Relaxed structures from a DFT study of an adlayer of CHC on Ni/Si-terminated NiSi(111)

They can include metastable forms and reference structures, such as a clean host or a free molecule. Learned potentials proposed many of the starting structures, and made any amorphous part.

A slab (C2HNi42Si48), relaxed in rev-vdW-DF2 with the first 51 atoms held:
93
Lattice="12.2077 0 0 -3.6401 9.4845 0 0 0 25" pbc="T T F"
Si 10.925 0.632 6
Si 5.643 3.794 6
Si 0.36 6.955 6
Ni 10.224 2.833 6.214
Ni 4.942 5.995 6.214
Ni -0.341 9.156 6.214
Si 5.426 0.475 6.349
Si 0.144 3.637 6.349
Si 7.069 6.798 6.349
Si 1.746 1.488 6.425
Si 8.671 4.65 6.425
Si 3.389 7.811 6.425
Ni 3.874 2.291 6.56
Ni -1.409 5.453 6.56
Ni 5.516 8.614 6.56
Si 8.455 1.331 6.774
Si 3.172 4.492 6.774
Si -2.11 7.654 6.774
Ni 6.365 2.25 7.511
Ni 1.083 5.412 7.511
Ni 8.008 8.573 7.511
Ni -0.119 1.743 7.78
Ni 6.806 4.905 7.78
Ni 1.523 8.066 7.78
Si 9.998 2.662 8.517
Si 4.716 5.824 8.517
Si -0.567 8.985 8.517
Ni 2.372 1.702 8.731
Ni 9.297 4.863 8.731
Ni 4.015 8.025 8.731
Si 6.102 0.357 8.942
Si 4.499 2.505 8.866
Si 0.82 3.518 8.942
Si -0.783 5.667 8.866
Si 7.745 6.68 8.942
Si 6.142 8.828 8.866
Ni 8.229 1.16 9.077
Ni 2.947 4.321 9.077
Ni -2.336 7.483 9.077
Si 0.603 0.2 9.291
Si 7.528 3.361 9.291
Si 2.246 6.522 9.291
Ni 10.721 1.119 10.028
Ni 5.438 4.28 10.028
Ni 0.156 7.441 10.028
Ni 4.236 0.612 10.296
Ni -1.046 3.773 10.296
Ni 5.879 6.934 10.296
Si 2.147 1.531 11.033
Si 9.072 4.692 11.033
Si 3.789 7.854 11.033
Ni 6.726 0.549 11.227
Ni 1.446 3.726 11.215
Ni 8.36 6.892 11.235
Si 8.864 1.354 11.414
Si 3.575 4.536 11.409
Si -1.705 7.679 11.41
Si 5.176 2.36 11.465
Si -0.109 5.529 11.488
Si 6.816 8.714 11.459
Ni 0.384 0.016 11.581
Ni 7.318 3.158 11.558
Ni 2.028 6.344 11.6
Si -0.302 2.239 11.796
Si 6.616 5.386 11.817
Si 1.299 8.561 11.795
Ni 9.792 3.153 12.529
Ni 4.475 6.308 12.614
Ni -0.816 9.479 12.558
Ni 3.276 2.6 12.841
Ni 4.918 8.965 12.835
Ni -1.994 5.785 12.85
Si 6.525 0.24 13.622
Si 1.272 3.481 13.627
Si 8.194 6.652 13.618
Ni 5.795 2.498 13.695
Ni 0.437 5.721 13.721
Ni 7.393 8.905 13.689
Si 7.916 3.253 13.923
Si 4.339 4.22 13.94
Si 0.941 0.123 13.954
Si 9.502 1.266 14.013
Ni -0.508 1.901 13.985
Ni 6.5 5.053 14.047
Si 2.465 6.651 13.989
Si -1.141 7.582 14.032
Ni 1.013 8.298 14
Si -1.077 4.096 14.249
Si 5.867 7.399 14.244
Si 4.173 0.99 14.274
C 3.932 5.84 14.715
C 5.185 6.199 15.419
H 5.342 5.961 16.473

A slab (C2HNi42Si48), relaxed in rev-vdW-DF2 with the first 51 atoms held:
93
Lattice="12.2077 0 0 -3.6401 9.4845 0 0 0 25" pbc="T T F"
Si 10.925 0.632 6
Si 5.643 3.794 6
Si 0.36 6.955 6
Ni 10.224 2.833 6.214
Ni 4.942 5.995 6.214
Ni -0.341 9.156 6.214
Si 5.426 0.475 6.349
Si 0.144 3.637 6.349
Si 7.069 6.798 6.349
Si 1.746 1.488 6.425
Si 8.671 4.65 6.425
Si 3.389 7.811 6.425
Ni 3.874 2.291 6.56
Ni -1.409 5.453 6.56
Ni 5.516 8.614 6.56
Si 8.455 1.331 6.774
Si 3.172 4.492 6.774
Si -2.11 7.654 6.774
Ni 6.365 2.25 7.511
Ni 1.083 5.412 7.511
Ni 8.008 8.573 7.511
Ni -0.119 1.743 7.78
Ni 6.806 4.905 7.78
Ni 1.523 8.066 7.78
Si 9.998 2.662 8.517
Si 4.716 5.824 8.517
Si -0.567 8.985 8.517
Ni 2.372 1.702 8.731
Ni 9.297 4.863 8.731
Ni 4.015 8.025 8.731
Si 6.102 0.357 8.942
Si 4.499 2.505 8.866
Si 0.82 3.518 8.942
Si -0.783 5.667 8.866
Si 7.745 6.68 8.942
Si 6.142 8.828 8.866
Ni 8.229 1.16 9.077
Ni 2.947 4.321 9.077
Ni -2.336 7.483 9.077
Si 0.603 0.2 9.291
Si 7.528 3.361 9.291
Si 2.246 6.522 9.291
Ni 10.721 1.119 10.028
Ni 5.438 4.28 10.028
Ni 0.156 7.441 10.028
Ni 4.236 0.612 10.296
Ni -1.046 3.773 10.296
Ni 5.879 6.934 10.296
Si 2.147 1.531 11.033
Si 9.072 4.692 11.033
Si 3.789 7.854 11.033
Ni 6.727 0.56 11.209
Ni 1.424 3.731 11.285
Ni 8.351 6.888 11.288
Si 8.863 1.372 11.411
Si 3.583 4.503 11.411
Si -0.094 5.548 11.421
Si -1.711 7.673 11.423
Si 5.172 2.365 11.498
Si 6.784 8.702 11.499
Ni -3.268 9.468 11.544
Ni 7.301 3.175 11.566
Ni 2.059 6.343 11.573
Si -0.327 2.2 11.809
Si 6.621 5.388 11.799
Si 1.327 8.56 11.795
Ni 9.772 3.147 12.548
Ni 4.525 6.315 12.524
Ni -0.877 9.429 12.696
Ni 3.281 2.598 12.85
Ni -1.978 5.695 12.767
Ni 4.888 8.998 12.859
Si 6.515 0.353 13.608
Ni 0.592 5.657 13.572
Ni 5.664 2.579 13.741
Si 1.285 3.384 13.664
Si 8.061 6.877 13.731
Ni 7.296 9.031 13.727
Si 0.848 0.383 13.856
Si 7.78 3.243 13.908
Si 2.665 6.459 13.932
Ni -0.628 2.029 14.035
Si 4.204 4.438 14.018
Ni 6.404 5.125 13.987
Si -0.927 7.425 13.987
Ni 1.173 8.216 13.995
Si 9.405 1.356 14.053
Si 4.187 0.938 14.307
Si -0.962 4.214 14.335
Si 5.723 7.337 14.318
C -2.497 6.575 14.599
C 9.862 5.244 15.018
H 8.965 4.725 15.395

A slab (C2HNi42Si48), relaxed in rev-vdW-DF2 with the first 51 atoms held:
93
Lattice="12.2077 0 0 -3.6401 9.4845 0 0 0 25" pbc="T T F"
Si 10.925 0.632 6
Si 5.643 3.794 6
Si 0.36 6.955 6
Ni 10.224 2.833 6.214
Ni 4.942 5.995 6.214
Ni -0.341 9.156 6.214
Si 5.426 0.475 6.349
Si 0.144 3.637 6.349
Si 7.069 6.798 6.349
Si 1.746 1.488 6.425
Si 8.671 4.65 6.425
Si 3.389 7.811 6.425
Ni 3.874 2.291 6.56
Ni -1.409 5.453 6.56
Ni 5.516 8.614 6.56
Si 8.455 1.331 6.774
Si 3.172 4.492 6.774
Si -2.11 7.654 6.774
Ni 6.365 2.25 7.511
Ni 1.083 5.412 7.511
Ni 8.008 8.573 7.511
Ni -0.119 1.743 7.78
Ni 6.806 4.905 7.78
Ni 1.523 8.066 7.78
Si 9.998 2.662 8.517
Si 4.716 5.824 8.517
Si -0.567 8.985 8.517
Ni 2.372 1.702 8.731
Ni 9.297 4.863 8.731
Ni 4.015 8.025 8.731
Si 6.102 0.357 8.942
Si 4.499 2.505 8.866
Si 0.82 3.518 8.942
Si -0.783 5.667 8.866
Si 7.745 6.68 8.942
Si 6.142 8.828 8.866
Ni 8.229 1.16 9.077
Ni 2.947 4.321 9.077
Ni -2.336 7.483 9.077
Si 0.603 0.2 9.291
Si 7.528 3.361 9.291
Si 2.246 6.522 9.291
Ni 10.721 1.119 10.028
Ni 5.438 4.28 10.028
Ni 0.156 7.441 10.028
Ni 4.236 0.612 10.296
Ni -1.046 3.773 10.296
Ni 5.879 6.934 10.296
Si 2.147 1.531 11.033
Si 9.072 4.692 11.033
Si 3.789 7.854 11.033
Ni 1.443 3.719 11.209
Ni 8.369 6.861 11.221
Ni 6.682 0.567 11.376
Si 8.834 1.34 11.4
Si 3.585 4.451 11.434
Si -1.701 7.644 11.42
Si 5.198 2.386 11.508
Si -0.117 5.518 11.501
Si 6.831 8.689 11.458
Ni 7.341 3.193 11.585
Ni 2.027 6.307 11.577
Ni -3.253 9.477 11.572
Si -0.278 2.224 11.775
Si 6.59 5.387 11.774
Si 1.308 8.508 11.785
Ni 9.823 3.147 12.493
Ni 4.47 6.258 12.518
Ni -0.807 9.444 12.524
Ni 4.942 8.867 12.781
Ni 3.321 2.59 12.902
Ni -2.012 5.768 12.882
Ni 6.117 2.292 13.647
Si 1.267 3.408 13.619
Si 8.165 6.651 13.603
Ni 0.414 5.635 13.729
Ni 7.34 8.843 13.715
Si 0.917 0.018 13.947
Si 9.491 1.214 13.883
Si 4.329 0.854 14.023
Ni -0.511 1.841 13.959
Si 8.1 3.713 13.963
Ni 6.353 5.097 13.959
Si 2.551 6.305 13.952
Ni 1.11 8.102 13.993
Si 3.072 9.282 14.05
Si 4.212 4.388 14.074
Si -1.099 7.554 14.062
Si 5.765 7.272 14.241
Si -1.105 4.023 14.279
C 8.027 2.035 14.796
C 6.945 1.261 15.248
H 6.339 1.474 16.137

A slab (C2HNi42Si48), relaxed in rev-vdW-DF2 with the first 51 atoms held:
93
Lattice="12.2077 0 0 -3.6401 9.4845 0 0 0 25" pbc="T T F"
Si 10.925 0.632 6
Si 5.643 3.794 6
Si 0.36 6.955 6
Ni 10.224 2.833 6.214
Ni 4.942 5.995 6.214
Ni -0.341 9.156 6.214
Si 5.426 0.475 6.349
Si 0.144 3.637 6.349
Si 7.069 6.798 6.349
Si 1.746 1.488 6.425
Si 8.671 4.65 6.425
Si 3.389 7.811 6.425
Ni 3.874 2.291 6.56
Ni -1.409 5.453 6.56
Ni 5.516 8.614 6.56
Si 8.455 1.331 6.774
Si 3.172 4.492 6.774
Si -2.11 7.654 6.774
Ni 6.365 2.25 7.511
Ni 1.083 5.412 7.511
Ni 8.008 8.573 7.511
Ni -0.119 1.743 7.78
Ni 6.806 4.905 7.78
Ni 1.523 8.066 7.78
Si 9.998 2.662 8.517
Si 4.716 5.824 8.517
Si -0.567 8.985 8.517
Ni 2.372 1.702 8.731
Ni 9.297 4.863 8.731
Ni 4.015 8.025 8.731
Si 6.102 0.357 8.942
Si 4.499 2.505 8.866
Si 0.82 3.518 8.942
Si -0.783 5.667 8.866
Si 7.745 6.68 8.942
Si 6.142 8.828 8.866
Ni 8.229 1.16 9.077
Ni 2.947 4.321 9.077
Ni -2.336 7.483 9.077
Si 0.603 0.2 9.291
Si 7.528 3.361 9.291
Si 2.246 6.522 9.291
Ni 10.721 1.119 10.028
Ni 5.438 4.28 10.028
Ni 0.156 7.441 10.028
Ni 4.236 0.612 10.296
Ni -1.046 3.773 10.296
Ni 5.879 6.934 10.296
Si 2.147 1.531 11.033
Si 9.072 4.692 11.033
Si 3.789 7.854 11.033
Ni 6.725 0.539 11.223
Ni 8.384 6.888 11.206
Ni 1.424 3.712 11.293
Si 8.86 1.325 11.412
Si 5.202 2.367 11.441
Si 3.568 4.5 11.436
Si -1.698 7.678 11.402
Si -0.11 5.532 11.513
Si 6.81 8.682 11.502
Ni 0.376 0.01 11.579
Ni 7.316 3.17 11.574
Ni 2.027 6.323 11.589
Si -0.343 2.214 11.785
Si 6.636 5.396 11.777
Si 1.297 8.554 11.793
Ni 9.756 3.129 12.518
Ni 4.494 6.29 12.542
Ni -0.821 9.463 12.557
Ni 3.334 2.573 12.779
Ni -2.003 5.8 12.848
Ni 4.908 8.927 12.864
Si 6.525 0.304 13.62
Si 8.186 6.667 13.601
Ni 5.74 2.532 13.694
Ni 7.32 8.879 13.739
Si 1.356 3.108 13.783
Ni 0.373 5.742 13.831
Si 2.601 6.696 13.875
Si 0.882 0.046 13.959
Si 9.453 1.253 14.045
Ni -0.544 1.88 13.994
Si 7.871 3.195 13.953
Si 4.324 4.339 14.009
Ni 6.477 5.041 13.966
Si -1.128 7.603 14.037
Ni 1.049 8.3 14.001
Si -1.159 4.069 14.2
Si 4.164 0.994 14.267
Si 5.83 7.226 14.277
C 1.662 4.697 14.713
C 2.964 5.161 15.094
H 3.207 5.544 16.093

A slab (C6H3Ni42Si48), relaxed in rev-vdW-DF2 with the first 51 atoms held:
99
Lattice="12.2077 0 0 -3.6401 9.4845 0 0 0 25" pbc="T T F"
Si 10.925 0.632 6
Si 5.643 3.794 6
Si 0.36 6.955 6
Ni 10.224 2.833 6.214
Ni 4.942 5.995 6.214
Ni -0.341 9.156 6.214
Si 5.426 0.475 6.349
Si 0.144 3.637 6.349
Si 7.069 6.798 6.349
Si 1.746 1.488 6.425
Si 8.671 4.65 6.425
Si 3.389 7.811 6.425
Ni 3.874 2.291 6.56
Ni -1.409 5.453 6.56
Ni 5.516 8.614 6.56
Si 8.455 1.331 6.774
Si 3.172 4.492 6.774
Si -2.11 7.654 6.774
Ni 6.365 2.25 7.511
Ni 1.083 5.412 7.511
Ni 8.008 8.573 7.511
Ni -0.119 1.743 7.78
Ni 6.806 4.905 7.78
Ni 1.523 8.066 7.78
Si 9.998 2.662 8.517
Si 4.716 5.824 8.517
Si -0.567 8.985 8.517
Ni 2.372 1.702 8.731
Ni 9.297 4.863 8.731
Ni 4.015 8.025 8.731
Si 6.102 0.357 8.942
Si 4.499 2.505 8.866
Si 0.82 3.518 8.942
Si -0.783 5.667 8.866
Si 7.745 6.68 8.942
Si 6.142 8.828 8.866
Ni 8.229 1.16 9.077
Ni 2.947 4.321 9.077
Ni -2.336 7.483 9.077
Si 0.603 0.2 9.291
Si 7.528 3.361 9.291
Si 2.246 6.522 9.291
Ni 10.721 1.119 10.028
Ni 5.438 4.28 10.028
Ni 0.156 7.441 10.028
Ni 4.236 0.612 10.296
Ni -1.046 3.773 10.296
Ni 5.879 6.934 10.296
Si 2.147 1.531 11.033
Si 9.072 4.692 11.033
Si 3.789 7.854 11.033
Ni 1.409 3.733 11.242
Ni 8.356 6.917 11.255
Ni 6.678 0.57 11.396
Si 8.839 1.388 11.423
Si 3.575 4.466 11.428
Si -0.076 5.558 11.399
Si -1.695 7.687 11.407
Si 6.812 8.733 11.439
Si 5.201 2.376 11.516
Ni 7.34 3.182 11.52
Ni 0.388 0.002 11.559
Ni 2.073 6.319 11.596
Si -0.313 2.221 11.783
Si 6.653 5.377 11.77
Si 1.281 8.525 11.811
Ni 9.774 3.205 12.57
Ni 4.528 6.252 12.589
Ni -1.931 5.759 12.666
Ni -0.874 9.412 12.704
Ni 3.205 2.548 12.825
Ni 4.923 8.916 12.787
Ni 0.543 5.618 13.619
Ni 6.17 2.413 13.688
Si 1.23 3.406 13.66
Si 8.119 6.795 13.657
Ni 7.368 8.994 13.693
Si 0.879 0.369 13.898
Si 9.437 1.311 13.904
Si 4.468 3.973 13.942
Si 2.559 6.517 13.942
Ni -0.618 2.012 13.981
Ni 6.439 5.167 13.979
Si 3.056 9.378 14.027
Si 4.319 0.972 14.083
Si -1.016 7.332 14.13
Ni 1.072 8.204 14.051
Si -1.174 4.213 14.287
Si 5.811 7.506 14.3
Si 8.297 3.94 14.482
C 4.098 5.67 14.645
C 9.651 6.346 14.598
C 8.061 2.113 14.914
C 6.96 1.314 15.267
C 9.687 5.036 15.369
C 5.204 6.213 15.434
H 6.308 1.513 16.127
H 9.698 5.074 16.468
H 5.381 5.957 16.481

A slab (C6H3Ni42Si48), relaxed in rev-vdW-DF2 with the first 51 atoms held:
99
Lattice="12.2077 0 0 -3.6401 9.4845 0 0 0 25" pbc="T T F"
Si 10.925 0.632 6
Si 5.643 3.794 6
Si 0.36 6.955 6
Ni 10.224 2.833 6.214
Ni 4.942 5.995 6.214
Ni -0.341 9.156 6.214
Si 5.426 0.475 6.349
Si 0.144 3.637 6.349
Si 7.069 6.798 6.349
Si 1.746 1.488 6.425
Si 8.671 4.65 6.425
Si 3.389 7.811 6.425
Ni 3.874 2.291 6.56
Ni -1.409 5.453 6.56
Ni 5.516 8.614 6.56
Si 8.455 1.331 6.774
Si 3.172 4.492 6.774
Si -2.11 7.654 6.774
Ni 6.365 2.25 7.511
Ni 1.083 5.412 7.511
Ni 8.008 8.573 7.511
Ni -0.119 1.743 7.78
Ni 6.806 4.905 7.78
Ni 1.523 8.066 7.78
Si 9.998 2.662 8.517
Si 4.716 5.824 8.517
Si -0.567 8.985 8.517
Ni 2.372 1.702 8.731
Ni 9.297 4.863 8.731
Ni 4.015 8.025 8.731
Si 6.102 0.357 8.942
Si 4.499 2.505 8.866
Si 0.82 3.518 8.942
Si -0.783 5.667 8.866
Si 7.745 6.68 8.942
Si 6.142 8.828 8.866
Ni 8.229 1.16 9.077
Ni 2.947 4.321 9.077
Ni -2.336 7.483 9.077
Si 0.603 0.2 9.291
Si 7.528 3.361 9.291
Si 2.246 6.522 9.291
Ni 10.721 1.119 10.028
Ni 5.438 4.28 10.028
Ni 0.156 7.441 10.028
Ni 4.236 0.612 10.296
Ni -1.046 3.773 10.296
Ni 5.879 6.934 10.296
Si 2.147 1.531 11.033
Si 9.072 4.692 11.033
Si 3.789 7.854 11.033
Ni 8.354 6.908 11.238
Ni 1.391 3.742 11.33
Ni 6.685 0.565 11.378
Si 8.841 1.394 11.421
Si 3.573 4.445 11.416
Si -0.105 5.568 11.395
Si -1.699 7.698 11.399
Ni 7.35 3.206 11.541
Ni 2.063 6.298 11.546
Si 6.799 8.717 11.463
Ni -3.258 9.481 11.528
Si 5.225 2.377 11.552
Si -0.305 2.208 11.794
Si 6.636 5.398 11.77
Si 1.299 8.493 11.8
Ni 9.798 3.21 12.581
Ni 4.462 6.208 12.639
Ni -1.968 5.803 12.677
Ni -0.876 9.402 12.7
Ni 3.233 2.479 12.764
Ni 4.915 8.899 12.808
Ni 0.502 5.795 13.591
Ni 6.209 2.43 13.695
Si 8.098 6.798 13.673
Ni 7.292 8.972 13.711
Si 0.802 0.297 13.837
Si 1.178 3.639 13.825
Si 9.458 1.309 13.905
Si 4.478 4.156 13.909
Si 2.576 6.641 13.861
Ni -0.569 2.059 14.005
Ni 6.464 5.144 13.965
Ni 1.046 8.274 14.047
Si -1.072 7.436 14.142
Si 3.07 9.406 14.059
Si 4.418 1.03 14.15
Si -1.182 4.279 14.287
Si 5.743 7.319 14.331
Si 8.317 3.95 14.501
C 2.9 3.364 14.607
C 9.637 6.381 14.615
C 8.088 2.122 14.911
C 3.095 2.028 14.996
C 6.973 1.345 15.29
H 2.244 1.477 15.429
C 9.698 5.074 15.387
H 6.343 1.568 16.161
H 9.706 5.108 16.485

A slab (C6H3Ni42Si48), relaxed in rev-vdW-DF2 with the first 51 atoms held:
99
Lattice="12.2077 0 0 -3.6401 9.4845 0 0 0 25" pbc="T T F"
Si 10.925 0.632 6
Si 5.643 3.794 6
Si 0.36 6.955 6
Ni 10.224 2.833 6.214
Ni 4.942 5.995 6.214
Ni -0.341 9.156 6.214
Si 5.426 0.475 6.349
Si 0.144 3.637 6.349
Si 7.069 6.798 6.349
Si 1.746 1.488 6.425
Si 8.671 4.65 6.425
Si 3.389 7.811 6.425
Ni 3.874 2.291 6.56
Ni -1.409 5.453 6.56
Ni 5.516 8.614 6.56
Si 8.455 1.331 6.774
Si 3.172 4.492 6.774
Si -2.11 7.654 6.774
Ni 6.365 2.25 7.511
Ni 1.083 5.412 7.511
Ni 8.008 8.573 7.511
Ni -0.119 1.743 7.78
Ni 6.806 4.905 7.78
Ni 1.523 8.066 7.78
Si 9.998 2.662 8.517
Si 4.716 5.824 8.517
Si -0.567 8.985 8.517
Ni 2.372 1.702 8.731
Ni 9.297 4.863 8.731
Ni 4.015 8.025 8.731
Si 6.102 0.357 8.942
Si 4.499 2.505 8.866
Si 0.82 3.518 8.942
Si -0.783 5.667 8.866
Si 7.745 6.68 8.942
Si 6.142 8.828 8.866
Ni 8.229 1.16 9.077
Ni 2.947 4.321 9.077
Ni -2.336 7.483 9.077
Si 0.603 0.2 9.291
Si 7.528 3.361 9.291
Si 2.246 6.522 9.291
Ni 10.721 1.119 10.028
Ni 5.438 4.28 10.028
Ni 0.156 7.441 10.028
Ni 4.236 0.612 10.296
Ni -1.046 3.773 10.296
Ni 5.879 6.934 10.296
Si 2.147 1.531 11.033
Si 9.072 4.692 11.033
Si 3.789 7.854 11.033
Ni 8.351 6.907 11.251
Ni 6.686 0.557 11.379
Si 8.83 1.366 11.417
Ni 1.407 3.729 11.369
Si 3.565 4.467 11.408
Si -0.045 5.546 11.448
Si -1.697 7.634 11.414
Si 5.228 2.383 11.488
Si 6.805 8.71 11.468
Ni 7.338 3.19 11.555
Ni 2.079 6.341 11.6
Ni -3.248 9.472 11.552
Si -0.324 2.194 11.773
Si 6.659 5.383 11.757
Si 1.276 8.529 11.787
Ni 9.771 3.159 12.544
Ni 4.561 6.273 12.475
Ni -1.943 5.701 12.66
Ni -0.894 9.358 12.683
Ni 3.312 2.51 12.766
Ni 4.91 8.888 12.817
Ni 5.933 2.474 13.742
Ni 0.761 5.481 13.656
Si 8.135 6.737 13.704
Ni 7.299 8.898 13.719
Si 0.829 0.219 13.911
Si 9.408 1.262 13.904
Si 1.368 3.017 13.926
Si 4.296 4.308 13.887
Ni 6.432 5.101 13.941
Si 2.827 6.771 13.949
Ni -0.634 1.915 13.97
Ni 1.073 8.193 14
Si 2.99 9.47 13.968
Si 4.222 0.936 14.111
Si -0.912 7.181 14.135
Si -1.15 4.142 14.224
Si 5.734 7.259 14.294
Si 8.303 3.924 14.478
C 9.712 6.27 14.593
C 2.82 5.109 14.805
C 8.041 2.106 14.894
C 6.911 1.351 15.236
C 1.679 4.386 15.195
C 9.743 4.954 15.355
H 6.256 1.577 16.088
H 1.083 4.593 16.092
H 9.769 4.983 16.454

A slab (C6H3Ni42Si48), relaxed in rev-vdW-DF2 with the first 51 atoms held:
99
Lattice="12.2077 0 0 -3.6401 9.4845 0 0 0 25" pbc="T T F"
Si 10.925 0.632 6
Si 5.643 3.794 6
Si 0.36 6.955 6
Ni 10.224 2.833 6.214
Ni 4.942 5.995 6.214
Ni -0.341 9.156 6.214
Si 5.426 0.475 6.349
Si 0.144 3.637 6.349
Si 7.069 6.798 6.349
Si 1.746 1.488 6.425
Si 8.671 4.65 6.425
Si 3.389 7.811 6.425
Ni 3.874 2.291 6.56
Ni -1.409 5.453 6.56
Ni 5.516 8.614 6.56
Si 8.455 1.331 6.774
Si 3.172 4.492 6.774
Si -2.11 7.654 6.774
Ni 6.365 2.25 7.511
Ni 1.083 5.412 7.511
Ni 8.008 8.573 7.511
Ni -0.119 1.743 7.78
Ni 6.806 4.905 7.78
Ni 1.523 8.066 7.78
Si 9.998 2.662 8.517
Si 4.716 5.824 8.517
Si -0.567 8.985 8.517
Ni 2.372 1.702 8.731
Ni 9.297 4.863 8.731
Ni 4.015 8.025 8.731
Si 6.102 0.357 8.942
Si 4.499 2.505 8.866
Si 0.82 3.518 8.942
Si -0.783 5.667 8.866
Si 7.745 6.68 8.942
Si 6.142 8.828 8.866
Ni 8.229 1.16 9.077
Ni 2.947 4.321 9.077
Ni -2.336 7.483 9.077
Si 0.603 0.2 9.291
Si 7.528 3.361 9.291
Si 2.246 6.522 9.291
Ni 10.721 1.119 10.028
Ni 5.438 4.28 10.028
Ni 0.156 7.441 10.028
Ni 4.236 0.612 10.296
Ni -1.046 3.773 10.296
Ni 5.879 6.934 10.296
Si 2.147 1.531 11.033
Si 9.072 4.692 11.033
Si 3.789 7.854 11.033
Ni 8.369 6.907 11.246
Ni 1.41 3.72 11.315
Ni 6.685 0.551 11.381
Si 8.831 1.37 11.419
Si 3.578 4.441 11.441
Si -0.079 5.554 11.401
Si -1.695 7.676 11.404
Si 5.247 2.377 11.47
Si 6.807 8.709 11.463
Ni 0.386 0.003 11.555
Ni 7.344 3.195 11.556
Ni 2.064 6.305 11.597
Si 6.655 5.389 11.749
Si -0.336 2.203 11.766
Si 1.269 8.521 11.798
Ni 4.533 6.242 12.5
Ni 9.769 3.176 12.555
Ni -1.928 5.748 12.678
Ni -0.898 9.383 12.716
Ni 3.354 2.494 12.766
Ni 4.913 8.874 12.81
Ni 6.025 2.442 13.725
Ni 0.521 5.602 13.671
Si 8.121 6.768 13.682
Ni 7.294 8.932 13.713
Si 1.353 3.041 13.765
Si 0.816 0.209 13.935
Si 9.414 1.268 13.896
Ni 6.458 5.121 13.926
Si 2.691 6.623 13.888
Ni -0.62 1.951 13.972
Si 4.405 4.233 13.964
Ni 1.068 8.196 14.03
Si 3.026 9.409 14.015
Si 4.281 0.935 14.119
Si -1.017 7.322 14.146
Si -1.205 4.156 14.283
Si 5.747 7.276 14.306
Si 8.294 3.925 14.474
C 9.664 6.312 14.612
C 1.729 4.593 14.686
C 8.045 2.103 14.889
C 3.02 5.086 15.066
C 6.929 1.331 15.252
C 9.691 5.001 15.377
H 6.289 1.545 16.119
H 3.289 5.351 16.097
H 9.694 5.029 16.476

A slab (C10H5Ni42Si48), relaxed in rev-vdW-DF2 with the first 51 atoms held:
105
Lattice="12.2077 0 0 -3.6401 9.4845 0 0 0 25" pbc="T T F"
Si 10.925 0.632 6
Si 5.643 3.794 6
Si 0.36 6.955 6
Ni 10.224 2.833 6.214
Ni 4.942 5.995 6.214
Ni -0.341 9.156 6.214
Si 5.426 0.475 6.349
Si 0.144 3.637 6.349
Si 7.069 6.798 6.349
Si 1.746 1.488 6.425
Si 8.671 4.65 6.425
Si 3.389 7.811 6.425
Ni 3.874 2.291 6.56
Ni -1.409 5.453 6.56
Ni 5.516 8.614 6.56
Si 8.455 1.331 6.774
Si 3.172 4.492 6.774
Si -2.11 7.654 6.774
Ni 6.365 2.25 7.511
Ni 1.083 5.412 7.511
Ni 8.008 8.573 7.511
Ni -0.119 1.743 7.78
Ni 6.806 4.905 7.78
Ni 1.523 8.066 7.78
Si 9.998 2.662 8.517
Si 4.716 5.824 8.517
Si -0.567 8.985 8.517
Ni 2.372 1.702 8.731
Ni 9.297 4.863 8.731
Ni 4.015 8.025 8.731
Si 6.102 0.357 8.942
Si 4.499 2.505 8.866
Si 0.82 3.518 8.942
Si -0.783 5.667 8.866
Si 7.745 6.68 8.942
Si 6.142 8.828 8.866
Ni 8.229 1.16 9.077
Ni 2.947 4.321 9.077
Ni -2.336 7.483 9.077
Si 0.603 0.2 9.291
Si 7.528 3.361 9.291
Si 2.246 6.522 9.291
Ni 10.721 1.119 10.028
Ni 5.438 4.28 10.028
Ni 0.156 7.441 10.028
Ni 4.236 0.612 10.296
Ni -1.046 3.773 10.296
Ni 5.879 6.934 10.296
Si 2.147 1.531 11.033
Si 9.072 4.692 11.033
Si 3.789 7.854 11.033
Ni 1.412 3.736 11.328
Ni 8.331 6.901 11.278
Ni 6.681 0.569 11.437
Si 8.853 1.377 11.408
Si 3.582 4.454 11.434
Si -0.09 5.553 11.382
Si -1.725 7.634 11.382
Si 5.209 2.394 11.471
Si 6.82 8.73 11.497
Ni 7.337 3.177 11.57
Ni 2.052 6.303 11.553
Ni -3.225 9.475 11.569
Si -0.324 2.211 11.797
Si 6.614 5.366 11.774
Si 1.322 8.513 11.775
Ni 4.531 6.264 12.474
Ni -0.817 9.346 12.548
Ni 9.781 3.197 12.581
Ni -1.946 5.729 12.658
Ni 3.311 2.502 12.764
Ni 4.935 8.937 12.827
Ni 0.565 5.602 13.596
Ni 5.943 2.329 13.709
Si 8.049 6.705 13.663
Ni 7.689 8.971 13.702
Si 2.648 6.43 13.842
Si 9.256 1.403 13.882
Si 1.251 3.479 13.882
Si 1.322 0.732 14.028
Ni -0.553 2.019 14.036
Ni 6.335 5.154 13.982
Ni 1.095 8.089 13.988
Si 3.004 9.354 13.997
Si -1.022 7.285 14.071
Si 4.109 0.805 14.23
Si -1.193 4.211 14.288
Si 8.227 3.977 14.441
Si 4.324 3.738 14.494
C 4.315 5.63 14.459
C 9.62 6.324 14.577
Si 5.729 7.982 14.687
C 7.829 2.187 14.844
C 2.718 2.863 14.855
C 10.621 0.859 15.1
C 6.824 1.294 15.259
C 2.673 1.436 15.343
C 5.253 6.322 15.331
C 9.664 5.018 15.363
C 6.844 9.095 15.694
H 6.223 1.407 16.171
H 2.566 1.27 16.425
H 5.419 6.007 16.369
H 9.664 5.063 16.463
H 7.452 8.765 16.547
